Relaxed structures from a DFT study of a regular Hf-O bond near the interface of amorphous HfO2 on amorphous In2O3

They can include metastable forms and reference structures, such as a clean host or a free molecule. Learned potentials proposed many of the starting structures, and made any amorphous part.

A reaction's end (H2Hf40In52O158), relaxed in r2SCAN:
252
Lattice="11 0 0 0 11 0 0 0 26.2338" pbc="T T T"
O 10.896 9.509 0.027
Hf 7.711 8.171 0.224
O 5.846 9.508 0.244
Hf 5.501 5.559 0.283
O 9.517 7.181 0.285
O 10.954 4.584 0.435
O 3.817 6.525 0.536
In 9.83 0.24 0.635
O 1.075 0.859 0.558
O 7.737 0.875 0.741
In 1.756 5.72 0.677
O 2.706 3.708 0.989
O 2.797 9.715 1.122
In 5.729 0.382 1.379
In 0.758 2.91 1.394
In 4.326 8.342 1.446
O 3.782 1.309 1.587
O 6.447 7.261 1.646
O 8.664 9.363 1.68
O 9.905 1.992 1.881
In 10.707 8.367 1.922
In 7.937 2.892 2.025
O 5.541 4.668 2.059
O 1.497 7.317 2.124
In 2.13 0.18 2.458
O 6.101 2.066 2.62
In 4.186 3.111 2.683
O 1.026 4.806 2.88
O 8.239 4.757 2.997
O 0.191 10.228 3.083
O 5.61 10.187 3.196
O 1.371 1.983 3.277
In 7.463 9.19 3.332
In 6.474 5.956 3.43
O 4.242 7.52 3.413
In 10.141 5.348 3.59
O 10.006 7.464 3.736
In 2.35 6.477 3.817
In 10.284 1.429 3.902
O 8.247 2.014 4.072
O 3.496 4.535 4.174
In 6.336 0.97 4.543
O 7.142 7.583 4.498
O 2.681 10.573 4.486
O 4.341 2.015 4.625
O 10.427 3.437 4.72
In 1.569 3.628 4.652
In 4.227 9.059 4.862
O 7.891 10.449 4.921
In 0.8 9.62 5.06
O 2.233 8.07 5.312
O 6.411 5.013 5.39
In 8.299 3.588 5.502
O 1.271 5.6 5.569
In 8.949 7.523 5.633
O 10.7 0.483 5.689
O 9.231 5.494 5.665
In 4.793 3.723 5.804
In 3.201 0.883 6.113
O 5.104 10.695 6.13
O 6.684 2.397 6.197
O 1.822 2.561 6.427
O 10.359 8.891 6.463
O 4.624 7.91 6.63
In 8.988 10.551 6.652
In 10.755 4.943 7.016
In 2.627 6.724 7.006
In 6.024 6.329 7.129
O 4.182 5.192 7.237
O 7.591 7.884 7.181
O 4.211 2.331 7.443
O 9.629 3.098 7.4
In 0.323 1.579 7.527
O 1.879 10.874 7.55
In 6.003 1.349 7.836
In 5.746 9.318 7.852
O 1.569 5.002 8.128
O 7.408 10.758 8.055
O 10.09 6.448 8.32
O 10.125 0.086 8.389
In 2.952 3.577 8.531
O 7.285 5.126 8.576
O 1.689 7.67 8.584
In 0.35 9.231 8.564
O 4.707 10.925 8.953
In 8.271 7.145 9.081
O 5.936 7.612 9.071
In 8.694 3.468 9.328
O 1.506 2.12 9.351
In 2.66 0.29 9.548
O 6.626 2.364 9.565
In 0.71 6.019 9.73
O 9.553 8.841 9.692
O 10.46 4.303 9.961
In 8.638 10.788 9.997
In 6.021 4.452 10.145
O 4.031 4.117 10.182
O 1.345 9.944 10.392
O 9.311 1.786 10.621
In 5.596 0.794 10.802
O 6.68 9.989 10.786
In 0.352 2.826 11.099
In 5.639 7.971 11.098
O 7.902 7.287 11.169
O 3.532 7.398 11.213
O 3.617 1.026 11.29
O 7.809 4.239 11.296
O 1.644 4.724 11.515
O 0.429 7.123 11.45
O 5.703 5.873 11.68
In 9.671 8.251 11.815
In 1.966 8.581 11.831
In 3.631 5.382 11.941
O 9.007 10.265 12.07
In 8.279 2.567 12.427
O 6.699 1.195 12.474
In 7.623 5.857 12.722
O 1.024 1.624 12.773
O 10.212 3.654 12.865
In 3.087 2.145 12.964
In 0.205 5.49 12.958
O 4.437 3.654 13.091
O 5.794 8.658 13.083
In 7.126 10.249 13.164
O 0.222 8.995 13.298
O 9.464 6.763 13.409
O 3.117 9.04 13.519
In 10.271 10.806 13.623
O 9.265 1.566 14.03
O 3.914 6.066 14.099
O 7.217 3.44 14.201
O 1.541 4.006 14.234
O 6.586 6.01 14.523
O 3.686 0.96 14.566
Hf 0.149 2.64 14.566
Hf 4.534 8.052 14.623
O 8.836 9.365 14.637
Hf 5.403 4.241 14.783
O 0.744 6.423 14.794
In 2.239 10.414 14.76
O 6.91 0.3 15.115
O 0.523 0.547 15.173
Hf 10.431 7.961 15.169
Hf 2.425 5.48 15.497
Hf 7.956 2.144 15.638
O 6.261 8.455 15.634
O 9.692 3.586 15.675
O 1.163 8.884 15.748
O 3.59 3.818 15.906
O 3.852 9.72 16.075
Hf 4.934 0.593 16.185
O 9.11 6.471 16.225
O 5.91 2.527 16.265
O 3.33 7.183 16.262
Hf 7.069 6.814 16.439
Hf 8.046 9.974 16.488
O 9.17 0.725 16.592
O 0.934 2.473 16.592
O 5.745 5.209 16.659
O 9.911 9.063 16.938
Hf 9.37 4.719 17.282
Hf 2.34 8.576 17.343
Hf 0.118 0.83 17.42
O 1.819 5.064 17.39
O 8.062 3.173 17.503
H 4.916 7.053 17.454
O 6.286 10.761 17.479
O 3.623 1.117 17.598
Hf 2.605 3.121 17.641
O 7.537 8.351 17.763
H 5.38 7.438 17.898
Hf 6.274 3.922 18.03
O 1.396 10.366 17.994
O 0.776 7.471 18.116
O 7.621 5.597 18.268
O 4.429 3.379 18.567
O 10.637 4.486 18.758
O 8.572 10.297 18.841
Hf 10.131 8.623 18.938
O 10.082 1.599 19.032
O 1.514 1.689 18.962
O 3.24 9.04 19.197
Hf 6.621 9.727 19.15
Hf 1.273 5.834 19.342
Hf 2.942 0.158 19.398
O 2.156 3.903 19.637
O 3.218 6.259 19.619
O 5.893 7.98 19.71
O 9.086 7.232 19.879
O 4.993 10.809 19.892
Hf 0.255 2.962 20.129
O 6.144 4.474 20.089
Hf 7.167 6.412 20.226
Hf 8.979 0.598 20.441
O 10.557 9.98 20.356
Hf 4.108 3.697 20.529
O 7.236 1.826 20.587
O 0.506 7.514 20.601
Hf 4.044 7.668 20.609
O 3.662 1.728 20.816
O 7.223 10.299 21.074
O 0.312 4.958 21.161
O 1.991 10.735 21.236
O 9.615 2.501 21.343
O 8.45 5.16 21.303
Hf 5.645 0.809 21.533
O 5.469 6.544 21.588
Hf 7.476 3.501 21.84
Hf 9.922 6.563 21.843
Hf 0.886 9.124 21.806
O 1.11 2.491 21.992
O 3.205 4.729 21.991
O 7.821 7.604 21.994
O 5.398 2.876 22.146
O 2.795 8.054 22.122
O 9.328 0.149 22.4
O 10.026 8.544 22.665
O 4.294 10.937 22.728
Hf 2.515 1.091 22.815
Hf 8.054 9.575 22.896
Hf 1.334 4.473 23.014
O 0.652 6.482 23.195
Hf 10.263 1.796 23.287
O 6.517 4.76 23.26
Hf 6.544 6.784 23.398
O 6.81 0.312 23.538
O 8.242 2.756 23.501
Hf 4.468 4.414 23.613
O 6.171 8.822 23.634
O 0.846 0.586 23.796
O 3.031 2.833 23.817
O 9.202 6.297 23.897
O 1.168 9.026 23.884
O 10.771 3.675 24.004
O 4.623 6.425 24.088
Hf 2.645 7.302 24.095
O 2.517 5.23 24.491
Hf 5.053 10.312 24.541
Hf 10.473 7.882 24.715
O 8.588 9.037 24.816
O 3.167 0.451 24.86
O 3.538 8.932 24.946
O 9.401 1.131 25.029
Hf 7.464 1.766 25.101
In 9.399 4.752 25.318
O 4.975 3.907 25.519
O 6.927 6.561 25.45
O 5.503 1.156 25.575
O 1.249 7.316 25.632
Hf 1.801 10.137 25.569
In 3.561 2.27 25.874
O 7.87 3.575 26.168

A reaction's end (H2Hf40In52O158), relaxed in r2SCAN:
252
Lattice="11 0 0 0 11 0 0 0 26.2338" pbc="T T T"
O 7.771 3.793 0.031
O 10.893 9.513 0.032
O 9.53 7.115 0.224
Hf 7.716 8.179 0.192
Hf 5.734 5.413 0.322
O 5.883 9.481 0.26
O 0.044 4.602 0.424
In 1.886 5.706 0.523
O 4.01 6.403 0.501
In 9.865 0.269 0.629
O 1.115 0.824 0.594
O 7.758 0.925 0.786
O 2.748 3.68 1.017
O 2.849 9.646 1.161
In 5.748 0.346 1.407
In 4.38 8.244 1.385
In 0.793 2.936 1.451
O 3.795 1.261 1.616
O 6.602 7.166 1.661
O 8.713 9.338 1.655
O 9.947 2.007 1.908
In 10.754 8.303 1.893
In 7.947 2.86 2.065
O 5.618 4.585 2.128
O 1.539 7.202 2.079
In 2.164 0.135 2.483
O 6.117 2.007 2.675
In 4.211 3.055 2.708
O 1.032 4.712 2.942
O 0.247 10.143 3.082
O 8.258 4.662 3.169
O 5.675 10.12 3.213
O 1.397 1.924 3.321
In 7.54 9.115 3.316
O 4.317 7.429 3.375
In 6.466 5.937 3.48
In 10.186 5.314 3.657
O 10.017 7.43 3.73
In 2.396 6.382 3.779
In 10.323 1.385 3.922
O 8.286 1.913 4.08
O 3.523 4.477 4.193
O 7.157 7.559 4.542
O 2.729 10.488 4.501
In 6.375 0.88 4.557
O 4.348 1.947 4.645
In 1.599 3.561 4.699
O 10.45 3.377 4.796
In 4.293 8.979 4.832
O 7.954 10.357 4.925
In 0.842 9.523 5.042
O 2.282 7.974 5.274
In 8.296 3.562 5.432
O 6.416 4.976 5.424
O 1.278 5.54 5.586
O 10.769 0.407 5.692
O 9.25 5.454 5.716
In 8.962 7.479 5.664
In 4.829 3.645 5.813
In 3.243 0.796 6.123
O 5.162 10.63 6.131
O 6.714 2.351 6.184
O 1.867 2.499 6.479
O 10.41 8.815 6.474
O 4.655 7.847 6.613
In 9.052 10.497 6.642
In 10.769 4.84 7.038
In 2.638 6.652 6.993
O 4.182 5.112 7.238
In 6.021 6.257 7.158
O 7.607 7.808 7.243
O 9.662 2.985 7.415
In 0.357 1.491 7.542
O 4.257 2.243 7.452
O 1.922 10.787 7.566
In 6.049 1.266 7.815
In 5.8 9.235 7.855
O 7.465 10.696 8.026
O 1.584 4.94 8.144
O 10.166 6.429 8.299
O 10.187 10.973 8.405
In 2.958 3.491 8.478
O 7.31 5.052 8.572
O 1.789 7.601 8.643
In 0.384 9.115 8.585
O 4.748 10.837 8.939
In 8.335 7.021 9.086
O 5.844 7.504 9.074
In 8.7 3.352 9.302
O 1.548 2.03 9.371
In 2.697 0.181 9.542
O 6.663 2.268 9.561
In 0.724 5.959 9.744
O 9.597 8.735 9.732
O 10.449 4.253 9.902
In 8.686 10.689 9.982
O 4.056 4.024 10.133
In 6.053 4.357 10.137
O 1.378 9.853 10.446
O 9.365 1.689 10.611
O 6.773 9.882 10.676
In 5.663 0.651 10.785
In 0.372 2.805 11.051
In 5.796 7.884 11.092
O 7.916 7.138 11.16
O 3.676 0.821 11.296
O 7.838 4.155 11.265
O 1.623 4.663 11.471
O 0.458 7.067 11.491
O 5.71 5.747 11.702
O 3.686 7.357 11.755
In 9.646 8.16 11.85
In 3.627 5.18 11.891
In 1.966 8.531 11.933
O 9.054 10.204 12.095
In 8.305 2.491 12.38
O 6.739 1.104 12.467
O 1.022 1.531 12.724
O 10.235 3.577 12.802
In 7.6 5.699 12.809
In 3.135 1.934 12.932
O 4.442 3.463 13.047
In 0.182 5.439 12.984
O 5.921 8.656 13.046
O 0.162 8.951 13.341
In 7.247 10.234 13.297
In 10.553 10.929 13.335
O 9.414 6.671 13.408
O 3.105 9.028 13.64
O 9.28 1.494 13.992
O 3.793 5.756 14.027
O 7.223 3.592 14.127
O 1.472 4.019 14.222
Hf 4.522 7.663 14.165
O 6.333 6.197 14.474
O 3.734 0.873 14.594
Hf 0.134 2.623 14.577
Hf 5.294 4.229 14.767
O 0.647 6.418 14.834
O 8.667 9.248 14.756
In 2.295 10.369 14.952
O 6.942 0.332 15.149
O 0.568 0.553 15.15
Hf 10.348 7.989 15.215
O 9.663 3.624 15.549
Hf 2.332 5.487 15.524
Hf 7.949 2.211 15.552
O 5.724 8.379 15.721
O 1.114 8.873 15.813
O 3.521 3.814 15.904
O 3.309 7.239 16.052
O 5.892 2.573 16.178
O 9.007 6.521 16.207
Hf 4.918 0.7 16.269
H 5.113 8.906 16.29
O 3.758 9.912 16.509
O 9.213 0.84 16.59
O 0.873 2.536 16.602
O 5.772 5.157 16.591
Hf 6.941 6.847 16.593
Hf 8.132 10.123 16.57
O 9.882 9.083 17.006
Hf 9.4 4.75 17.203
Hf 2.371 8.538 17.343
O 8.074 3.181 17.395
O 1.797 5.141 17.413
Hf 0.102 0.895 17.468
O 6.339 10.929 17.492
O 3.576 1.298 17.621
Hf 2.572 3.174 17.682
O 7.322 8.498 17.703
Hf 6.308 3.952 18.022
O 1.322 10.361 18.044
O 0.764 7.488 18.143
O 7.78 5.531 18.205
H 5.842 6.675 18.341
O 4.398 3.571 18.52
O 10.617 4.543 18.743
O 8.587 10.354 18.878
O 1.45 1.731 18.969
Hf 10.233 8.732 19.006
O 10.034 1.676 19.053
O 3.17 9.025 19.239
Hf 6.603 9.879 19.19
Hf 2.862 0.2 19.357
Hf 1.213 5.885 19.373
O 2.084 3.954 19.643
O 3.207 6.198 19.678
O 4.91 10.954 19.75
O 9.024 7.4 19.812
O 6.187 4.523 20.008
Hf 7.072 6.54 20.011
O 5.868 8.272 19.964
Hf 0.197 3.041 20.144
O 10.582 10.126 20.421
Hf 8.921 0.707 20.492
O 7.188 1.982 20.525
Hf 4.071 4.01 20.471
O 0.464 7.623 20.608
Hf 4.019 7.7 20.6
O 3.624 1.914 20.702
O 7.149 10.521 21.113
O 0.236 5.053 21.166
O 8.365 5.308 21.233
Hf 5.468 1.085 21.298
O 2.066 10.816 21.254
O 9.556 2.611 21.358
O 5.448 6.444 21.451
Hf 7.434 3.649 21.818
Hf 9.819 6.686 21.82
Hf 0.884 9.231 21.827
O 1.063 2.596 22.012
O 5.312 3.099 22.043
O 3.087 4.808 22.037
O 7.793 7.714 21.974
O 2.788 8.154 22.091
O 9.279 0.25 22.431
O 10.017 8.642 22.666
O 4.447 0.224 22.756
Hf 2.477 1.191 22.83
Hf 8.017 9.655 22.925
Hf 1.25 4.577 23.03
O 0.647 6.592 23.195
Hf 10.214 1.899 23.311
O 6.501 4.818 23.309
Hf 6.489 6.841 23.296
O 8.104 2.738 23.469
Hf 4.427 4.47 23.606
O 6.098 8.87 23.551
O 0.797 0.677 23.742
O 6.989 0.195 23.938
O 3.017 2.883 23.856
O 9.213 6.356 23.856
O 4.54 6.503 23.881
O 1.186 9.117 23.876
O 10.668 3.795 24
Hf 2.65 7.373 24.04
O 2.464 5.294 24.544
Hf 5.08 10.37 24.532
Hf 10.489 7.931 24.676
O 3.131 0.437 24.839
O 8.613 9.038 24.81
O 3.581 8.943 24.949
O 9.44 1.34 25.119
Hf 7.445 1.811 25.139
In 9.406 4.907 25.423
O 6.868 6.65 25.369
O 4.973 3.919 25.488
O 5.467 1.203 25.645
O 1.311 7.44 25.638
Hf 1.843 10.085 25.638
In 3.558 2.253 25.887

A reaction's end (H2Hf40In52O158), relaxed in HSE06:
252
Lattice="11 0 0 0 11 0 0 0 26.2338" pbc="T T T"
O 10.888 9.508 0.047
Hf 5.479 5.582 0.302
O 9.507 7.196 0.322
Hf 7.706 8.149 0.254
O 5.803 9.5 0.274
O 10.961 4.546 0.428
O 3.784 6.525 0.543
In 9.826 0.236 0.636
O 1.061 0.865 0.563
O 7.741 0.848 0.733
In 1.73 5.705 0.71
O 2.7 3.696 0.993
O 2.764 9.737 1.121
In 5.731 0.388 1.386
In 0.759 2.892 1.396
In 4.267 8.35 1.423
O 3.787 1.319 1.601
O 6.424 7.216 1.629
O 8.644 9.351 1.712
O 9.905 1.965 1.899
In 10.7 8.37 1.943
In 7.957 2.887 2.022
O 5.537 4.681 2.075
O 1.477 7.306 2.128
In 2.121 0.189 2.463
O 6.121 2.078 2.604
In 4.2 3.126 2.68
O 1.021 4.809 2.881
O 8.281 4.764 2.941
O 0.208 10.211 3.099
O 5.639 10.251 3.223
O 1.359 1.988 3.279
In 6.558 5.939 3.409
O 4.185 7.62 3.396
In 7.46 9.244 3.368
In 10.152 5.343 3.598
In 2.345 6.509 3.825
O 10.042 7.443 3.754
In 10.286 1.461 3.924
O 8.256 2.059 4.086
O 3.485 4.556 4.163
In 6.342 1.011 4.538
O 7.194 7.584 4.453
O 2.673 10.603 4.5
O 4.359 2.063 4.621
In 1.578 3.645 4.643
O 10.442 3.453 4.735
In 4.206 9.101 4.872
O 7.893 10.495 4.941
In 0.802 9.64 5.07
O 2.227 8.088 5.331
O 6.419 5.04 5.382
In 8.32 3.589 5.543
O 1.284 5.61 5.575
In 8.968 7.518 5.625
O 10.694 0.494 5.692
O 9.239 5.49 5.669
In 4.794 3.771 5.79
In 3.211 0.925 6.103
O 5.097 10.74 6.123
O 6.688 2.425 6.192
O 1.814 2.566 6.407
O 10.354 8.906 6.455
O 4.649 7.96 6.621
In 8.996 10.557 6.661
In 10.768 4.954 7.016
In 2.621 6.742 7.006
In 6.027 6.362 7.121
O 4.186 5.246 7.211
O 7.61 7.866 7.165
O 4.217 2.384 7.425
O 9.645 3.118 7.416
In 0.341 1.58 7.527
O 1.896 10.911 7.546
In 6.001 1.371 7.808
In 5.753 9.351 7.846
O 7.411 10.777 8.043
O 1.571 5.009 8.136
O 10.082 6.429 8.334
O 10.139 0.089 8.387
In 2.958 3.595 8.534
O 7.281 5.144 8.585
O 1.661 7.671 8.565
In 0.355 9.247 8.578
O 4.717 10.954 8.92
In 8.275 7.157 9.071
O 5.951 7.656 9.06
O 1.525 2.136 9.347
In 8.707 3.474 9.342
In 2.677 0.306 9.532
O 6.626 2.379 9.535
In 0.699 6.024 9.731
O 9.563 8.854 9.699
O 10.467 4.299 9.976
In 8.651 10.786 10.009
In 6.029 4.457 10.135
O 4.042 4.147 10.166
O 1.39 9.945 10.369
O 9.303 1.782 10.615
In 5.632 0.802 10.752
O 6.689 10 10.757
In 0.387 2.857 11.106
In 5.639 7.97 11.086
O 3.667 1.024 11.248
O 7.916 7.288 11.154
O 3.539 7.41 11.227
O 7.8 4.223 11.301
O 0.428 7.141 11.44
O 1.648 4.766 11.516
O 5.712 5.882 11.658
In 9.67 8.25 11.823
In 1.96 8.584 11.818
In 3.64 5.395 11.932
O 8.977 10.247 12.102
O 6.696 1.196 12.443
In 8.289 2.553 12.422
In 7.634 5.857 12.692
O 1.114 1.714 12.756
In 3.168 2.102 12.93
O 10.216 3.655 12.857
In 0.213 5.497 12.966
O 4.425 3.671 13.084
O 5.759 8.683 13.059
In 7.08 10.261 13.139
O 0.188 8.994 13.305
O 9.471 6.743 13.391
O 3.079 9.074 13.499
In 10.184 10.745 13.718
O 9.277 1.561 14.019
O 3.922 6.081 14.097
O 7.205 3.368 14.196
O 1.497 4.066 14.262
Hf 0.164 2.641 14.535
O 6.645 5.931 14.506
O 3.705 0.947 14.559
Hf 4.485 8.068 14.608
O 8.816 9.315 14.67
Hf 5.42 4.217 14.776
O 0.763 6.455 14.786
In 2.229 10.428 14.757
O 6.92 0.273 15.11
O 0.525 0.554 15.136
Hf 10.431 7.937 15.182
Hf 2.433 5.482 15.494
Hf 7.965 2.126 15.638
O 6.208 8.39 15.604
O 9.69 3.548 15.683
O 1.14 8.915 15.757
O 3.595 3.818 15.897
O 3.832 9.729 16.065
Hf 4.936 0.584 16.19
O 9.11 6.441 16.224
O 3.309 7.205 16.247
O 5.915 2.51 16.271
Hf 7.061 6.791 16.418
Hf 8.051 9.957 16.506
O 9.188 0.693 16.582
O 0.956 2.459 16.572
O 5.748 5.191 16.641
O 9.895 9.016 16.963
Hf 9.365 4.695 17.277
Hf 2.326 8.588 17.339
Hf 0.129 0.839 17.418
O 1.832 5.06 17.388
O 8.054 3.157 17.502
H 4.899 7.015 17.454
O 6.29 10.751 17.477
O 3.625 1.106 17.599
Hf 2.611 3.12 17.631
O 7.488 8.342 17.737
H 5.361 7.396 17.904
Hf 6.271 3.913 18.025
O 1.386 10.37 18.007
O 0.782 7.467 18.123
O 7.612 5.581 18.264
O 4.431 3.369 18.569
O 10.642 4.468 18.744
O 8.565 10.268 18.848
O 10.09 1.577 19.031
O 1.519 1.692 18.951
Hf 10.142 8.607 18.962
Hf 6.612 9.709 19.149
O 3.24 9.045 19.186
Hf 1.273 5.822 19.334
Hf 2.941 0.153 19.404
O 2.162 3.897 19.631
O 3.2 6.273 19.629
O 5.886 7.964 19.708
O 9.059 7.235 19.889
O 4.996 10.793 19.903
Hf 0.259 2.951 20.125
O 6.141 4.459 20.09
Hf 7.158 6.399 20.237
Hf 8.984 0.575 20.447
O 10.552 9.973 20.374
Hf 4.112 3.674 20.531
O 7.243 1.81 20.612
O 0.476 7.514 20.598
Hf 4.032 7.676 20.609
O 3.663 1.709 20.82
O 0.307 4.942 21.147
O 7.226 10.28 21.077
O 1.989 10.72 21.243
O 9.635 2.46 21.341
O 8.445 5.146 21.306
Hf 5.657 0.788 21.544
O 5.453 6.549 21.585
Hf 0.877 9.112 21.824
Hf 7.458 3.495 21.852
Hf 9.916 6.552 21.854
O 1.122 2.482 21.987
O 3.21 4.703 21.984
O 7.815 7.573 22.025
O 5.397 2.858 22.145
O 2.779 8.059 22.123
O 9.32 0.126 22.409
O 10.015 8.521 22.681
O 4.293 10.937 22.741
Hf 2.525 1.088 22.811
Hf 8.045 9.557 22.909
Hf 1.336 4.463 22.993
O 6.494 4.762 23.249
O 0.678 6.476 23.155
Hf 10.267 1.772 23.282
Hf 6.494 6.789 23.406
O 6.803 0.298 23.544
O 8.245 2.742 23.5
Hf 4.449 4.406 23.626
O 6.151 8.825 23.631
O 0.858 0.567 23.788
O 3.041 2.819 23.825
O 9.259 6.26 23.931
O 1.142 9.005 23.907
O 10.784 3.647 23.989
O 4.593 6.425 24.09
Hf 2.611 7.289 24.1
O 2.516 5.214 24.463
Hf 5.035 10.304 24.557
Hf 10.454 7.867 24.739
O 8.564 9.006 24.827
O 3.168 0.46 24.872
O 9.409 1.112 25.025
O 3.503 8.937 24.951
Hf 7.473 1.742 25.102
In 9.426 4.689 25.302
O 6.905 6.564 25.443
O 4.975 3.916 25.532
O 5.508 1.146 25.584
O 1.214 7.253 25.629
Hf 1.781 10.162 25.562
In 3.577 2.273 25.885
O 7.908 3.535 26.166

A reaction's end (H2Hf40In52O158), relaxed in HSE06:
252
Lattice="11 0 0 0 11 0 0 0 26.2338" pbc="T T T"
O 7.82 3.741 0.036
O 10.879 9.515 0.042
O 9.525 7.111 0.245
Hf 7.719 8.14 0.223
Hf 5.708 5.448 0.346
O 5.834 9.459 0.305
O 0.048 4.566 0.42
In 1.866 5.678 0.514
O 3.982 6.413 0.496
In 9.862 0.265 0.646
O 1.092 0.849 0.598
O 7.765 0.902 0.799
O 2.744 3.669 1.02
O 2.771 9.685 1.136
In 4.259 8.274 1.329
In 5.749 0.348 1.424
In 0.792 2.923 1.459
O 3.798 1.27 1.635
O 6.638 7.067 1.633
O 8.694 9.315 1.682
O 9.949 1.982 1.938
In 10.765 8.296 1.895
In 7.965 2.84 2.068
O 5.612 4.594 2.147
O 1.536 7.173 2.059
In 2.145 0.15 2.483
O 6.134 2.015 2.673
In 4.227 3.067 2.712
O 1.026 4.699 2.944
O 0.268 10.113 3.083
O 8.304 4.639 3.16
O 1.384 1.928 3.331
O 4.257 7.547 3.32
In 7.539 9.176 3.348
O 5.701 10.184 3.253
In 6.575 5.909 3.459
In 10.209 5.313 3.673
O 10.069 7.411 3.74
In 2.406 6.406 3.765
In 10.326 1.428 3.961
O 8.294 1.943 4.104
O 3.515 4.505 4.181
O 7.218 7.559 4.491
O 2.719 10.516 4.516
In 6.377 0.92 4.57
O 4.355 2.001 4.65
In 1.617 3.576 4.693
O 10.468 3.394 4.838
In 4.276 9.022 4.82
In 0.841 9.528 5.035
O 7.954 10.395 4.95
O 2.279 7.981 5.272
In 8.298 3.581 5.446
O 6.422 5.008 5.419
O 1.285 5.545 5.581
O 10.768 0.411 5.696
O 9.253 5.458 5.713
In 8.984 7.479 5.653
In 4.83 3.695 5.807
In 3.251 0.834 6.12
O 5.154 10.69 6.131
O 6.714 2.389 6.188
O 1.863 2.501 6.465
O 10.411 8.827 6.462
O 4.689 7.91 6.58
In 9.063 10.499 6.651
In 10.779 4.833 7.017
In 2.619 6.662 6.976
O 4.18 5.173 7.208
In 6.016 6.304 7.15
O 7.625 7.802 7.228
O 4.263 2.301 7.441
O 9.686 3 7.449
In 0.372 1.496 7.546
O 1.94 10.826 7.582
In 6.048 1.301 7.806
In 5.801 9.282 7.843
O 7.468 10.725 8.008
O 1.577 4.934 8.144
O 10.159 6.389 8.296
O 10.2 10.979 8.404
In 2.959 3.508 8.486
O 7.303 5.079 8.58
O 1.758 7.596 8.609
In 0.411 9.147 8.596
O 4.76 10.881 8.926
In 8.353 7.03 9.062
O 5.825 7.56 9.05
In 8.716 3.369 9.321
O 1.559 2.048 9.378
In 2.719 0.209 9.545
O 6.666 2.288 9.552
In 0.71 5.958 9.732
O 9.623 8.744 9.72
O 10.442 4.266 9.956
In 8.697 10.691 9.98
O 4.068 4.075 10.108
In 6.062 4.37 10.126
O 1.443 9.843 10.431
O 9.36 1.693 10.611
O 6.787 9.898 10.633
In 5.693 0.66 10.771
In 0.386 2.818 11.063
O 7.929 7.152 11.124
In 5.817 7.896 11.067
O 3.714 0.848 11.28
O 7.826 4.15 11.281
O 1.633 4.678 11.476
O 0.468 7.072 11.475
O 5.717 5.767 11.671
O 3.696 7.361 11.787
In 9.659 8.159 11.831
In 3.635 5.183 11.884
In 1.97 8.525 11.933
O 9.06 10.192 12.093
In 8.311 2.491 12.386
O 6.768 1.084 12.452
O 1.042 1.538 12.713
O 10.243 3.575 12.808
In 7.598 5.721 12.775
In 3.158 1.907 12.931
O 4.423 3.465 13.035
In 0.185 5.438 12.975
O 5.928 8.668 13.016
O 0.16 8.959 13.326
In 7.259 10.231 13.305
In 10.553 10.928 13.335
O 9.414 6.667 13.37
O 3.101 9.048 13.627
O 9.286 1.489 13.988
O 3.798 5.751 14.023
O 7.213 3.556 14.13
Hf 4.513 7.663 14.121
O 1.454 4.032 14.234
O 6.343 6.181 14.439
O 3.734 0.869 14.602
Hf 0.136 2.62 14.572
Hf 5.296 4.222 14.753
O 0.646 6.427 14.812
O 8.669 9.247 14.758
In 2.301 10.365 14.958
O 0.581 0.551 15.125
O 6.946 0.322 15.155
Hf 10.348 7.988 15.204
Hf 2.329 5.488 15.516
Hf 7.948 2.203 15.556
O 9.659 3.601 15.56
O 5.708 8.352 15.691
O 1.102 8.883 15.811
O 3.522 3.821 15.901
O 3.286 7.249 16.028
O 5.89 2.567 16.185
O 9.002 6.505 16.192
Hf 4.92 0.692 16.28
H 5.101 8.88 16.256
O 3.761 9.906 16.502
O 9.222 0.83 16.591
O 0.88 2.521 16.597
O 5.778 5.157 16.562
Hf 6.941 6.841 16.575
Hf 8.137 10.118 16.576
O 9.871 9.057 17.01
Hf 9.392 4.737 17.202
Hf 2.361 8.54 17.337
O 8.06 3.181 17.395
O 1.793 5.133 17.406
Hf 0.107 0.893 17.473
O 6.346 10.927 17.498
O 3.579 1.291 17.629
Hf 2.574 3.17 17.674
O 7.299 8.494 17.682
Hf 6.295 3.961 18.006
O 1.335 10.365 18.035
O 0.764 7.484 18.148
O 7.774 5.529 18.193
H 5.828 6.636 18.344
O 4.393 3.571 18.52
O 10.614 4.524 18.737
O 8.58 10.332 18.881
O 1.453 1.726 18.966
Hf 10.214 8.704 19.011
O 10.041 1.652 19.063
O 3.168 9.019 19.231
Hf 6.597 9.86 19.188
Hf 2.861 0.194 19.364
Hf 1.208 5.867 19.365
O 2.084 3.943 19.637
O 3.191 6.196 19.684
O 8.994 7.39 19.823
O 4.911 10.937 19.759
O 6.189 4.497 20.006
Hf 7.06 6.513 20.018
O 5.865 8.249 19.957
Hf 0.199 3.025 20.148
O 10.579 10.099 20.416
Hf 8.925 0.684 20.503
Hf 4.071 3.994 20.472
O 7.196 1.961 20.565
O 0.432 7.599 20.602
Hf 4.01 7.695 20.595
O 3.629 1.895 20.707
O 7.152 10.499 21.113
O 0.232 5.026 21.16
O 8.358 5.287 21.238
Hf 5.473 1.065 21.306
O 2.054 10.804 21.263
O 9.575 2.567 21.368
O 5.43 6.43 21.441
Hf 7.419 3.638 21.838
Hf 9.808 6.666 21.829
Hf 0.871 9.205 21.825
O 1.07 2.573 22.019
O 5.309 3.083 22.046
O 3.085 4.779 22.036
O 7.786 7.683 22.01
O 2.773 8.152 22.084
O 9.286 0.217 22.441
O 10.007 8.613 22.67
O 4.446 0.221 22.768
Hf 2.491 1.189 22.831
Hf 8.006 9.634 22.942
Hf 1.248 4.565 23.02
O 0.668 6.586 23.16
Hf 10.221 1.869 23.319
O 6.48 4.819 23.303
Hf 6.438 6.844 23.3
O 8.111 2.724 23.479
O 6.072 8.873 23.546
Hf 4.411 4.461 23.618
O 0.825 0.665 23.781
O 3.028 2.872 23.867
O 9.266 6.312 23.883
O 4.502 6.502 23.87
O 1.158 9.102 23.881
O 6.981 0.177 23.951
O 10.682 3.761 23.999
Hf 2.615 7.368 24.041
O 2.455 5.28 24.534
Hf 5.072 10.366 24.549
Hf 10.473 7.909 24.686
O 8.589 8.994 24.814
O 3.154 0.459 24.853
O 3.536 8.957 24.956
O 9.443 1.304 25.122
Hf 7.46 1.792 25.153
In 9.425 4.856 25.417
O 6.841 6.649 25.353
O 4.979 3.929 25.5
O 1.271 7.384 25.626
Hf 1.8 10.148 25.596
O 5.481 1.193 25.667
In 3.586 2.264 25.9
